Relaxed structures: Ti2V3Fe

One point defect at a time was put into Ti2V3Fe: Ti vacancy; Ti-on-V antisite; Fe-on-V antisite. The perfect cell has 24 atoms. Its lattice was held, and the atoms relaxed.

A neutral Ti vacancy in Ti2V3Fe (R-3m), 24-atom cell, relaxed in r2SCAN (our DFT code):
{"group": "R3m", "cell": {"a": 10.068, "c": 11.494}, "sites": [["Fe", "3a", 0, 0, 0.9937], ["Fe", "9b", 0.0133, 0.5067, 0.0009], ["Ti", "3a", 0, 0, 0.3725], ["Ti", "9b", 0.0002, 0.5001, 0.6249], ["Ti", "9b", 0.171, 0.342, 0.7082], ["V", "9b", 0.0824, 0.1649, 0.1642], ["V", "9b", 0.1692, 0.0846, 0.8258], ["V", "18c", 0.0796, 0.4112, 0.1727]]}

A neutral Ti vacancy in Ti2V3Fe (R-3m), 24-atom cell, relaxed in PBEsol (our DFT code):
{"group": "R3m", "cell": {"a": 9.935, "c": 11.537}, "sites": [["Fe", "3a", 0, 0, 0.994], ["Fe", "9b", 0.0125, 0.5063, 0.0016], ["Ti", "3a", 0, 0, 0.3721], ["Ti", "9b", 0.0006, 0.5003, 0.6251], ["Ti", "9b", 0.1704, 0.3408, 0.708], ["V", "9b", 0.0828, 0.1656, 0.1645], ["V", "9b", 0.1693, 0.0847, 0.8258], ["V", "18c", 0.0821, 0.4138, 0.1723]]}

A neutral Ti vacancy in Ti2V3Fe (R-3m), 24-atom cell, relaxed in SG4 (VASP):
{"group": "R3m", "cell": {"a": 9.964, "c": 11.535}, "sites": [["Fe", "3a", 0, 0, 0.9938], ["Fe", "9b", 0.0132, 0.5066, 0.0016], ["Ti", "3a", 0, 0, 0.3724], ["Ti", "9b", 0.0006, 0.5003, 0.625], ["Ti", "9b", 0.1706, 0.3412, 0.7081], ["V", "9b", 0.0827, 0.1655, 0.1644], ["V", "9b", 0.1692, 0.0846, 0.8255], ["V", "18c", 0.0819, 0.4136, 0.1725]]}

A neutral Ti-on-V antisite in Ti2V3Fe (R-3m), 24-atom cell, relaxed in r2SCAN (our DFT code):
{"group": "C2/m", "cell": {"a": 9.618, "b": 10.068, "c": 6.962, "beta": 93.8}, "sites": [["Fe", "4h", 0, 0.2488, 0.5], ["Fe", "4i", 0.2468, 0, 0.0038], ["Ti", "2b", 0, 0.5, 0], ["Ti", "4i", 0.124, 0, 0.3763], ["Ti", "4i", 0.1252, 0.5, 0.3775], ["Ti", "8j", 0.1258, 0.2483, 0.1265], ["V", "2a", 0, 0, 0], ["V", "4f", 0.25, 0.25, 0.5], ["V", "8j", 0.1258, 0.1245, 0.7503], ["V", "8j", 0.1277, 0.3742, 0.7461]]}

A neutral Ti-on-V antisite in Ti2V3Fe (R-3m), 24-atom cell, relaxed in PBEsol (our DFT code):
{"group": "C2/m", "cell": {"a": 9.595, "b": 9.935, "c": 6.906, "beta": 92.88}, "sites": [["Fe", "4h", 0, 0.2489, 0.5], ["Fe", "4i", 0.2474, 0, 0.0036], ["Ti", "2b", 0, 0.5, 0], ["Ti", "4i", 0.1239, 0, 0.3761], ["Ti", "4i", 0.1251, 0.5, 0.3769], ["Ti", "8j", 0.1258, 0.2483, 0.1265], ["V", "2a", 0, 0, 0], ["V", "4f", 0.25, 0.25, 0.5], ["V", "8j", 0.1254, 0.1246, 0.7504], ["V", "8j", 0.1276, 0.3742, 0.746]]}

A neutral Ti-on-V antisite in Ti2V3Fe (R-3m), 24-atom cell, relaxed in SG4 (VASP):
{"group": "C2/m", "cell": {"a": 9.603, "b": 9.964, "c": 6.919, "beta": 93.04}, "sites": [["Fe", "4h", 0, 0.2489, 0.5], ["Fe", "4i", 0.2474, 0, 0.0036], ["Ti", "2b", 0, 0.5, 0], ["Ti", "4i", 0.124, 0, 0.3761], ["Ti", "4i", 0.1252, 0.5, 0.377], ["Ti", "8j", 0.1258, 0.2483, 0.1264], ["V", "2a", 0, 0, 0], ["V", "4f", 0.25, 0.25, 0.5], ["V", "8j", 0.1254, 0.1246, 0.7504], ["V", "8j", 0.1275, 0.3742, 0.7461]]}

A neutral Fe-on-V antisite in Ti2V3Fe (R-3m), 24-atom cell, relaxed in r2SCAN (our DFT code):
{"group": "C2/m", "cell": {"a": 9.618, "b": 10.068, "c": 6.962, "beta": 93.8}, "sites": [["Fe", "2b", 0, 0.5, 0], ["Fe", "4h", 0, 0.2534, 0.5], ["Fe", "4i", 0.2467, 0, 0.9927], ["Ti", "4i", 0.1252, 0.5, 0.3711], ["Ti", "4i", 0.1261, 0, 0.3734], ["Ti", "8j", 0.1255, 0.2519, 0.124], ["V", "2a", 0, 0, 0], ["V", "4f", 0.25, 0.25, 0.5], ["V", "8j", 0.1228, 0.3781, 0.7576], ["V", "8j", 0.1233, 0.127, 0.7477]]}

A neutral Fe-on-V antisite in Ti2V3Fe (R-3m), 24-atom cell, relaxed in PBEsol (our DFT code):
{"group": "C2/m", "cell": {"a": 9.595, "b": 9.935, "c": 6.906, "beta": 92.88}, "sites": [["Fe", "2b", 0, 0.5, 0], ["Fe", "4h", 0, 0.2529, 0.5], ["Fe", "4i", 0.2474, 0, 0.9944], ["Ti", "4i", 0.1247, 0.5, 0.3713], ["Ti", "4i", 0.1259, 0, 0.3729], ["Ti", "8j", 0.1258, 0.252, 0.1244], ["V", "2a", 0, 0, 0], ["V", "4f", 0.25, 0.25, 0.5], ["V", "8j", 0.1227, 0.3778, 0.7571], ["V", "8j", 0.1237, 0.1268, 0.7478]]}

A neutral Fe-on-V antisite in Ti2V3Fe (R-3m), 24-atom cell, relaxed in SG4 (VASP):
{"group": "C2/m", "cell": {"a": 9.603, "b": 9.964, "c": 6.919, "beta": 93.04}, "sites": [["Fe", "2b", 0, 0.5, 0], ["Fe", "4h", 0, 0.253, 0.5], ["Fe", "4i", 0.2474, 0, 0.9942], ["Ti", "4i", 0.1249, 0.5, 0.3713], ["Ti", "4i", 0.1259, 0, 0.373], ["Ti", "8j", 0.1258, 0.252, 0.1244], ["V", "2a", 0, 0, 0], ["V", "4f", 0.25, 0.25, 0.5], ["V", "8j", 0.1227, 0.3777, 0.7573], ["V", "8j", 0.1236, 0.1268, 0.7478]]}
